Relaxed structures from a DFT study of the D513 Ni2Al3(11-20) / 3 O atoms per nm² / D513 Ni2Al3(11-20) junction

They can include metastable forms and reference structures, such as a clean host or a free molecule. Learned potentials proposed many of the starting structures, and made any amorphous part.

The stack (60 Al, 40 Ni and 2 O atoms), relaxed in r2SCAN under constraints:
102
Lattice="8.4748 0 0 2.8852 7.9685 0 0 0 32" pbc="T T F"
Al 6.545 0.737 6.5
Ni 0.538 1.246 6.5
Al 2.84 1.992 6.5
Ni 5.142 2.738 6.5
Al 7.609 3.247 6.5
Al 3.75 4.721 6.5
Ni 6.218 5.231 6.5
Al 8.52 5.976 6.5
Ni 10.822 6.722 6.5
Al 4.815 7.231 6.5
Al 0 0 8.503
Ni 2.302 0.746 8.503
Al 4.769 1.255 8.503
Al 9.385 2.729 8.503
Ni 3.378 3.239 8.503
Al 5.68 3.984 8.503
Ni 7.982 4.73 8.503
Al 1.975 5.239 8.503
Al 6.59 6.713 8.503
Ni 9.058 7.223 8.503
Al 6.548 0.731 10.506
Ni 0.542 1.232 10.505
Al 2.834 1.997 10.491
Ni 5.147 2.752 10.514
Al 7.612 3.236 10.494
Al 3.75 4.723 10.506
Ni 6.234 5.222 10.493
Al 8.526 5.985 10.502
Ni 10.818 6.719 10.516
Al 4.821 7.23 10.495
Al 4.785 1.289 12.426
Ni 8.026 4.693 12.436
Al 8.438 0.004 12.504
Ni 2.319 0.753 12.525
Al 9.367 2.715 12.499
Ni 3.368 3.231 12.49
Al 1.953 5.225 12.512
Al 6.519 6.611 12.512
Al 5.693 4.043 12.602
Ni 8.989 7.209 12.605
O 5.208 5.637 13.531
Ni 4.158 0.116 14.432
Al 3.799 4.706 14.436
Al 4.755 7.201 14.435
Ni 0.481 1.222 14.518
Al 2.719 2.108 14.51
Ni 5.064 2.609 14.48
Al 7.543 3.286 14.488
Al 8.474 5.9 14.549
Ni 10.848 6.691 14.522
Al 6.55 0.716 14.615
Al 5.715 3.948 16.437
Al 6.578 6.593 16.421
Al 8.27 0.066 16.55
Ni 2.335 0.631 16.456
Al 4.749 1.323 16.524
Al 9.399 2.696 16.516
Ni 3.403 3.323 16.508
Ni 7.991 4.671 16.541
Al 10.323 5.259 16.505
Ni 4.126 6.032 16.576
O 6.414 0.558 16.659
Ni 6.235 5.237 18.448
Al 6.62 0.767 18.547
Ni 0.583 1.22 18.526
Al 2.872 1.975 18.495
Ni 5.156 2.742 18.543
Al 7.633 3.233 18.534
Al 8.607 5.87 18.523
Al 3.741 4.673 18.579
Ni 2.437 6.685 18.575
Al 4.882 7.247 18.576
Ni 2.347 0.733 20.522
Al 4.801 1.24 20.509
Al 9.421 2.713 20.516
Ni 3.403 3.221 20.532
Al 5.707 3.99 20.52
Ni 8.01 4.701 20.539
Al 6.644 6.698 20.514
Ni 9.096 7.212 20.466
Al 2.938 7.945 20.546
Al 2.003 5.216 20.557
Al 6.58 0.724 22.52
Ni 0.573 1.233 22.52
Al 2.875 1.979 22.52
Ni 5.177 2.725 22.52
Al 7.644 3.234 22.52
Al 3.785 4.708 22.52
Ni 6.253 5.218 22.52
Al 8.555 5.963 22.52
Ni 10.857 6.709 22.52
Al 4.85 7.218 22.52
Ni 2.337 0.733 24.523
Al 4.804 1.242 24.523
Al 9.42 2.716 24.523
Ni 3.413 3.225 24.523
Al 5.715 3.971 24.523
Ni 8.017 4.717 24.523
Al 2.01 5.226 24.523
Al 6.625 6.7 24.523
Ni 9.093 7.21 24.523
Al 2.92 7.955 24.523

The stack (60 Al, 40 Ni and 2 O atoms), relaxed in r2SCAN under constraints:
102
Lattice="8.4748 0 0 2.8852 7.9685 0 0 0 32" pbc="T T F"
Al 6.545 0.737 6.5
Ni 0.538 1.246 6.5
Al 2.84 1.992 6.5
Ni 5.142 2.738 6.5
Al 7.609 3.247 6.5
Al 3.75 4.721 6.5
Ni 6.218 5.231 6.5
Al 8.52 5.976 6.5
Ni 10.822 6.722 6.5
Al 4.815 7.231 6.5
Al 0 0 8.503
Ni 2.302 0.746 8.503
Al 4.769 1.255 8.503
Al 9.385 2.729 8.503
Ni 3.378 3.239 8.503
Al 5.68 3.984 8.503
Ni 7.982 4.73 8.503
Al 1.975 5.239 8.503
Al 6.59 6.713 8.503
Ni 9.058 7.223 8.503
Al 6.552 0.738 10.507
Ni 0.541 1.249 10.503
Al 2.838 1.989 10.501
Ni 5.14 2.728 10.494
Al 7.611 3.249 10.502
Al 3.756 4.72 10.509
Ni 6.216 5.238 10.495
Al 8.513 5.984 10.497
Ni 10.82 6.718 10.491
Al 4.806 7.227 10.506
Ni 2.302 0.747 12.52
Al 4.778 1.262 12.502
Al 9.384 2.716 12.507
Ni 3.369 3.221 12.51
Al 5.691 3.968 12.485
Ni 7.981 4.737 12.504
Al 1.958 5.23 12.475
Al 6.577 6.707 12.506
Ni 9.075 7.221 12.493
Al 2.893 7.96 12.513
Al 7.619 3.266 14.431
Al 3.783 4.748 14.375
Al 6.455 0.659 14.525
Al 2.834 1.986 14.546
Ni 6.22 5.204 14.513
Ni 10.86 6.662 14.48
Al 4.798 7.221 14.515
Ni 0.495 1.235 14.594
Ni 5.141 2.791 14.56
Al 8.493 6.062 14.552
O 8.017 7.694 15.495
Al 4.624 1.315 16.442
Al 6.699 6.732 16.404
Ni 6.976 2.11 16.496
Al 9.369 2.678 16.521
Ni 7.939 4.607 16.492
Al 10.221 5.425 16.485
Al 11.217 7.908 16.536
Ni 2.23 0.685 16.569
Al 5.559 4.101 16.59
O 4.743 5.432 17.465
Al 4.682 7.036 18.384
Ni 3.984 0.067 18.493
Al 6.443 0.56 18.522
Ni 8.859 1.231 18.534
Al 2.713 2.089 18.522
Ni 5.114 2.509 18.539
Al 7.405 3.344 18.527
Ni 9.745 4.087 18.463
Al 8.266 6.035 18.543
Ni 10.714 6.611 18.605
Al 3.685 4.539 18.658
Ni 2.215 0.551 20.452
Al 4.557 1.284 20.537
Ni 6.905 2.036 20.503
Ni 7.927 4.558 20.531
Al 10.207 5.314 20.545
Al 6.512 6.551 20.537
Al 8.253 0.024 20.605
Al 9.35 2.602 20.559
Al 5.489 4.016 20.556
Ni 4.053 6.026 20.555
Ni 4.018 0.053 22.534
Al 6.486 0.562 22.534
Al 2.627 2.036 22.534
Ni 5.095 2.546 22.534
Al 7.396 3.291 22.534
Ni 9.698 4.037 22.534
Al 3.691 4.546 22.534
Al 8.307 6.021 22.534
Ni 10.774 6.53 22.534
Al 4.602 7.276 22.534
Al 8.262 0.044 24.537
Ni 2.255 0.553 24.537
Al 4.556 1.299 24.537
Ni 6.858 2.045 24.537
Al 9.326 2.554 24.537
Al 5.467 4.028 24.537
Ni 7.934 4.538 24.537
Al 10.236 5.283 24.537
Ni 4.063 6.029 24.537
Al 6.531 6.538 24.537

The stack (60 Al, 40 Ni and 2 O atoms), relaxed in r2SCAN under constraints:
102
Lattice="8.4748 0 0 2.8852 7.9685 0 0 0 32" pbc="T T F"
Al 6.545 0.737 6.5
Ni 0.538 1.246 6.5
Al 2.84 1.992 6.5
Ni 5.142 2.738 6.5
Al 7.609 3.247 6.5
Al 3.75 4.721 6.5
Ni 6.218 5.231 6.5
Al 8.52 5.976 6.5
Ni 10.822 6.722 6.5
Al 4.815 7.231 6.5
Al 0 0 8.503
Ni 2.302 0.746 8.503
Al 4.769 1.255 8.503
Al 9.385 2.729 8.503
Ni 3.378 3.239 8.503
Al 5.68 3.984 8.503
Ni 7.982 4.73 8.503
Al 1.975 5.239 8.503
Al 6.59 6.713 8.503
Ni 9.058 7.223 8.503
Al 6.569 0.732 10.475
Ni 0.53 1.269 10.49
Al 2.826 2.007 10.491
Ni 5.154 2.716 10.502
Al 7.6 3.261 10.494
Al 3.741 4.684 10.466
Ni 6.189 5.243 10.537
Al 8.527 5.971 10.505
Al 4.822 7.27 10.456
Ni 10.855 6.709 10.556
Al 4.741 1.234 12.411
Al 8.441 0.072 12.507
Ni 2.271 0.755 12.496
Al 9.363 2.735 12.49
Ni 3.395 3.225 12.521
Al 5.71 3.905 12.532
Ni 7.964 4.739 12.524
Al 1.938 5.218 12.536
Ni 4.296 5.977 12.522
Al 6.639 6.738 12.475
Ni 9.051 7.231 12.547
Ni 6.159 5.308 14.443
Al 6.612 0.676 14.46
Ni 0.477 1.305 14.505
Al 3.835 4.531 14.512
Al 2.828 2.018 14.607
Al 7.717 3.407 14.587
Al 8.571 5.948 14.617
Ni 2.532 6.721 14.552
Al 4.947 7.423 14.566
O 3.491 0.466 15.44
O 9.05 4.364 15.529
Ni 7.182 1.891 16.446
Ni 4.428 5.89 16.418
Al 6.751 6.768 16.416
Al 1.047 2.756 16.456
Al 5.809 3.903 16.507
Al 10.391 5.31 16.514
Ni 9.144 7.405 16.537
Al 4.722 1.376 16.574
Ni 3.414 3.417 16.609
Al 3.079 7.945 16.593
Al 6.723 0.689 18.537
Ni 0.542 1.452 18.506
Al 7.604 3.416 18.5
Ni 1.629 3.92 18.544
Al 3.925 4.698 18.536
Ni 6.221 5.436 18.476
Al 8.701 5.927 18.533
Al 4.842 7.402 18.522
Ni 7.315 7.888 18.535
Al 3.015 1.946 18.56
Al 4.796 1.43 20.529
Ni 7.252 1.951 20.526
Al 1.07 2.694 20.531
Ni 3.381 3.426 20.538
Al 5.845 3.945 20.512
Al 1.996 5.417 20.53
Ni 4.459 5.937 20.529
Al 6.76 6.658 20.526
Ni 9.058 7.407 20.537
Al 3.051 7.928 20.523
Al 6.716 0.696 22.525
Ni 0.543 1.442 22.525
Al 3.01 1.951 22.525
Al 7.626 3.425 22.525
Ni 1.619 3.935 22.525
Al 3.921 4.68 22.525
Ni 6.223 5.426 22.525
Al 8.69 5.935 22.525
Al 4.831 7.41 22.525
Ni 7.299 7.919 22.525
Al 4.786 1.433 24.528
Ni 7.254 1.943 24.528
Al 1.081 2.688 24.528
Ni 3.383 3.434 24.528
Al 5.85 3.943 24.528
Al 1.991 5.418 24.528
Ni 4.459 5.927 24.528
Al 6.761 6.673 24.528
Ni 9.063 7.418 24.528
Al 3.056 7.928 24.528

One of the parted halves (30 Al, 20 Ni and 2 O atoms), relaxed in r2SCAN with the first 20 atoms held:
52
Lattice="8.4748 0 0 2.8852 7.9685 0 0 0 32" pbc="T T F"
Al 6.545 0.737 6.5
Ni 0.538 1.246 6.5
Al 2.84 1.992 6.5
Ni 5.142 2.738 6.5
Al 7.609 3.247 6.5
Al 3.75 4.721 6.5
Ni 6.218 5.231 6.5
Al 8.52 5.976 6.5
Ni 10.822 6.722 6.5
Al 4.815 7.231 6.5
Al 0 0 8.503
Ni 2.302 0.746 8.503
Al 4.769 1.255 8.503
Al 9.385 2.729 8.503
Ni 3.378 3.239 8.503
Al 5.68 3.984 8.503
Ni 7.982 4.73 8.503
Al 1.975 5.239 8.503
Al 6.59 6.713 8.503
Ni 9.058 7.223 8.503
Al 6.561 0.742 10.493
Ni 0.539 1.255 10.5
Al 2.827 2.02 10.492
Ni 5.138 2.723 10.491
Al 7.621 3.253 10.512
Al 3.739 4.716 10.513
Ni 6.222 5.246 10.491
Al 8.533 5.949 10.492
Ni 10.82 6.713 10.5
Al 4.799 7.227 10.494
Al 5.679 3.984 12.439
Al -0.001 0.001 12.512
Ni 2.32 0.759 12.455
Al 4.798 1.247 12.51
Al 9.377 2.719 12.53
Ni 3.34 3.217 12.539
Ni 8.019 4.752 12.538
Al 1.983 5.25 12.531
Al 6.562 6.722 12.511
Ni 9.039 7.21 12.454
Ni 5.186 2.806 14.41
Ni 6.174 5.163 14.409
Ni 0.498 1.258 14.454
Al 7.571 3.225 14.48
Al 3.788 4.742 14.481
Ni 10.862 6.711 14.454
Al 6.515 0.793 14.57
Al 3.065 1.872 14.581
Al 8.296 6.096 14.58
Al 4.844 7.175 14.57
O 2.131 0.717 15.521
O 9.229 7.252 15.521

One of the parted halves (30 Al and 20 Ni atoms), relaxed in r2SCAN with the first 20 atoms held:
50
Lattice="8.4748 0 0 2.8852 7.9685 0 0 0 32" pbc="T T F"
Al 6.695 0.704 22.519
Ni 8.997 1.45 22.519
Al 2.99 1.959 22.519
Al 7.606 3.433 22.519
Ni 1.599 3.943 22.519
Al 3.901 4.688 22.519
Ni 6.202 5.434 22.519
Al 8.67 5.943 22.519
Al 4.811 7.418 22.519
Ni 7.279 7.927 22.519
Al 4.766 1.441 24.522
Ni 7.234 1.951 24.522
Al 1.061 2.696 24.522
Ni 3.362 3.442 24.522
Al 5.83 3.951 24.522
Al 1.971 5.425 24.522
Ni 4.439 5.935 24.522
Al 6.741 6.681 24.522
Ni 9.042 7.426 24.522
Al 3.035 7.936 24.522
Al 4.791 1.47 16.526
Al 1.061 2.696 16.481
Al 5.806 3.921 16.526
Al 1.996 5.455 16.527
Al 6.742 6.679 16.482
Al 3.011 7.906 16.526
Ni 7.233 1.921 16.59
Ni 3.363 3.471 16.59
Ni 4.439 5.904 16.59
Ni 9.044 7.455 16.59
Al 6.696 0.704 18.538
Ni 0.539 1.451 18.54
Al 2.991 1.961 18.487
Al 7.606 3.431 18.487
Ni 1.583 3.94 18.54
Al 3.901 4.688 18.538
Ni 6.219 5.435 18.54
Al 8.671 5.945 18.488
Al 4.811 7.415 18.487
Ni 7.263 7.925 18.54
Al 4.76 1.442 20.517
Ni 7.232 1.955 20.525
Al 1.061 2.696 20.524
Ni 3.364 3.437 20.525
Al 5.837 3.95 20.517
Al 1.965 5.426 20.517
Ni 4.438 5.939 20.525
Al 6.74 6.681 20.524
Ni 9.044 7.421 20.525
Al 3.042 7.934 20.517

One of the parted halves (30 Al and 20 Ni atoms), relaxed in r2SCAN with the first 20 atoms held:
50
Lattice="8.4748 0 0 2.8852 7.9685 0 0 0 32" pbc="T T F"
Al 6.545 0.737 6.5
Ni 0.538 1.246 6.5
Al 2.84 1.992 6.5
Ni 5.142 2.738 6.5
Al 7.609 3.247 6.5
Al 3.75 4.721 6.5
Ni 6.218 5.231 6.5
Al 8.52 5.976 6.5
Ni 10.822 6.722 6.5
Al 4.815 7.231 6.5
Al 0 0 8.503
Ni 2.302 0.746 8.503
Al 4.769 1.255 8.503
Al 9.385 2.729 8.503
Ni 3.378 3.239 8.503
Al 5.68 3.984 8.503
Ni 7.982 4.73 8.503
Al 1.975 5.239 8.503
Al 6.59 6.713 8.503
Ni 9.058 7.223 8.503
Al 6.539 0.738 10.505
Ni 0.537 1.251 10.497
Al 2.84 1.992 10.498
Ni 5.143 2.733 10.497
Al 7.616 3.246 10.505
Al 3.744 4.723 10.505
Ni 6.217 5.236 10.497
Al 8.519 5.977 10.498
Ni 10.823 6.717 10.497
Al 4.821 7.23 10.505
Al 0 0 12.484
Ni 2.318 0.748 12.482
Al 4.769 1.257 12.534
Al 9.385 2.727 12.535
Ni 3.362 3.237 12.483
Al 5.68 3.984 12.484
Ni 7.998 4.732 12.482
Al 1.975 5.241 12.534
Al 6.59 6.711 12.535
Ni 9.042 7.221 12.483
Ni 0.537 1.217 14.432
Ni 5.142 2.767 14.432
Ni 6.217 5.201 14.432
Ni 10.823 6.752 14.432
Al 6.57 0.766 14.495
Al 2.84 1.992 14.541
Al 7.585 3.218 14.496
Al 3.775 4.751 14.496
Al 8.52 5.976 14.541
Al 4.79 7.202 14.496

One of the parted halves (30 Al, 20 Ni and 2 O atoms), relaxed in r2SCAN with the first 20 atoms held:
52
Lattice="8.4748 0 0 2.8852 7.9685 0 0 0 32" pbc="T T F"
Al 6.695 0.704 22.519
Ni 8.997 1.45 22.519
Al 2.99 1.959 22.519
Al 7.606 3.433 22.519
Ni 1.599 3.943 22.519
Al 3.901 4.688 22.519
Ni 6.202 5.434 22.519
Al 8.67 5.943 22.519
Al 4.811 7.418 22.519
Ni 7.279 7.927 22.519
Al 4.766 1.441 24.522
Ni 7.234 1.951 24.522
Al 1.061 2.696 24.522
Ni 3.362 3.442 24.522
Al 5.83 3.951 24.522
Al 1.971 5.425 24.522
Ni 4.439 5.935 24.522
Al 6.741 6.681 24.522
Ni 9.042 7.426 24.522
Al 3.035 7.936 24.522
O 8.798 1.384 15.459
O 1.798 4.007 15.457
Al 1.063 2.694 16.342
Al 10.419 5.482 16.418
Al 3.063 7.877 16.418
Al 6.741 6.681 16.482
Al 4.786 1.473 16.59
Ni 7.153 1.918 16.576
Ni 3.444 3.473 16.575
Al 5.81 3.918 16.59
Ni 4.454 5.905 16.605
Ni 9.028 7.455 16.606
Al 6.714 0.699 18.54
Ni 0.547 1.466 18.532
Al 2.982 1.967 18.488
Al 7.615 3.425 18.487
Ni 1.575 3.927 18.532
Al 3.883 4.694 18.54
Ni 6.221 5.441 18.544
Al 8.679 5.938 18.49
Al 4.803 7.422 18.489
Ni 7.261 7.92 18.544
Al 4.765 1.442 20.515
Ni 7.242 1.96 20.526
Al 1.061 2.696 20.534
Ni 3.355 3.433 20.526
Al 5.832 3.95 20.514
Al 1.971 5.427 20.518
Ni 4.438 5.946 20.522
Al 6.741 6.68 20.529
Ni 9.043 7.415 20.522
Al 3.036 7.934 20.518

One of the parted halves (30 Al, 20 Ni and 1 O atoms), relaxed in r2SCAN with the first 20 atoms held:
51
Lattice="8.4748 0 0 2.8852 7.9685 0 0 0 32" pbc="T T F"
Al 6.545 0.737 6.5
Ni 0.538 1.246 6.5
Al 2.84 1.992 6.5
Ni 5.142 2.738 6.5
Al 7.609 3.247 6.5
Al 3.75 4.721 6.5
Ni 6.218 5.231 6.5
Al 8.52 5.976 6.5
Ni 10.822 6.722 6.5
Al 4.815 7.231 6.5
Al 0 0 8.503
Ni 2.302 0.746 8.503
Al 4.769 1.255 8.503
Al 9.385 2.729 8.503
Ni 3.378 3.239 8.503
Al 5.68 3.984 8.503
Ni 7.982 4.73 8.503
Al 1.975 5.239 8.503
Al 6.59 6.713 8.503
Ni 9.058 7.223 8.503
Al 6.543 0.744 10.499
Ni 0.535 1.258 10.503
Al 2.84 1.991 10.496
Ni 5.145 2.73 10.492
Al 7.617 3.25 10.51
Al 3.74 4.721 10.506
Ni 6.224 5.241 10.497
Al 8.531 5.951 10.495
Ni 10.818 6.72 10.497
Al 4.805 7.234 10.5
Al 8.457 0.014 12.497
Ni 2.314 0.759 12.483
Al 9.385 2.734 12.529
Ni 3.361 3.236 12.478
Al 5.683 3.975 12.462
Ni 8.015 4.745 12.542
Al 1.979 5.255 12.536
Al 6.577 6.719 12.494
Ni 9.036 7.219 12.457
Al 4.779 1.253 12.552
Ni 0.535 1.248 14.432
Ni 5.132 2.793 14.431
Ni 6.163 5.185 14.41
Ni 10.863 6.741 14.45
Al 4.787 7.202 14.442
Al 2.846 1.998 14.541
Al 7.575 3.231 14.523
Al 3.772 4.754 14.467
Al 6.514 0.8 14.617
Al 8.308 6.095 14.583
O 9.21 7.252 15.543

One of the parted halves (30 Al, 20 Ni and 1 O atoms), relaxed in r2SCAN with the first 20 atoms held:
51
Lattice="8.4748 0 0 2.8852 7.9685 0 0 0 32" pbc="T T F"
Al 6.695 0.704 22.519
Ni 8.997 1.45 22.519
Al 2.99 1.959 22.519
Al 7.606 3.433 22.519
Ni 1.599 3.943 22.519
Al 3.901 4.688 22.519
Ni 6.202 5.434 22.519
Al 8.67 5.943 22.519
Al 4.811 7.418 22.519
Ni 7.279 7.927 22.519
Al 4.766 1.441 24.522
Ni 7.234 1.951 24.522
Al 1.061 2.696 24.522
Ni 3.362 3.442 24.522
Al 5.83 3.951 24.522
Al 1.971 5.425 24.522
Ni 4.439 5.935 24.522
Al 6.741 6.681 24.522
Ni 9.042 7.426 24.522
Al 3.035 7.936 24.522
O 1.753 3.971 15.48
Al 9.322 2.816 16.44
Al 10.415 5.489 16.406
Al 6.747 6.686 16.481
Al 3.002 7.92 16.5
Al 4.788 1.475 16.557
Ni 7.178 1.905 16.613
Ni 3.403 3.46 16.573
Al 5.802 3.922 16.581
Ni 4.436 5.937 16.591
Ni 9.033 7.482 16.591
Ni 0.556 1.466 18.481
Al 2.994 1.975 18.487
Al 7.592 3.439 18.528
Al 3.883 4.703 18.525
Ni 6.215 5.447 18.54
Al 8.679 5.941 18.471
Al 4.811 7.423 18.493
Ni 7.261 7.924 18.544
Al 6.699 0.695 18.561
Ni 1.577 3.939 18.564
Al 4.755 1.441 20.516
Ni 7.239 1.961 20.525
Al 1.072 2.672 20.527
Ni 3.359 3.44 20.525
Al 5.82 3.954 20.523
Al 1.969 5.432 20.523
Ni 4.436 5.946 20.52
Al 6.74 6.68 20.527
Ni 9.045 7.418 20.53
Al 3.043 7.938 20.512
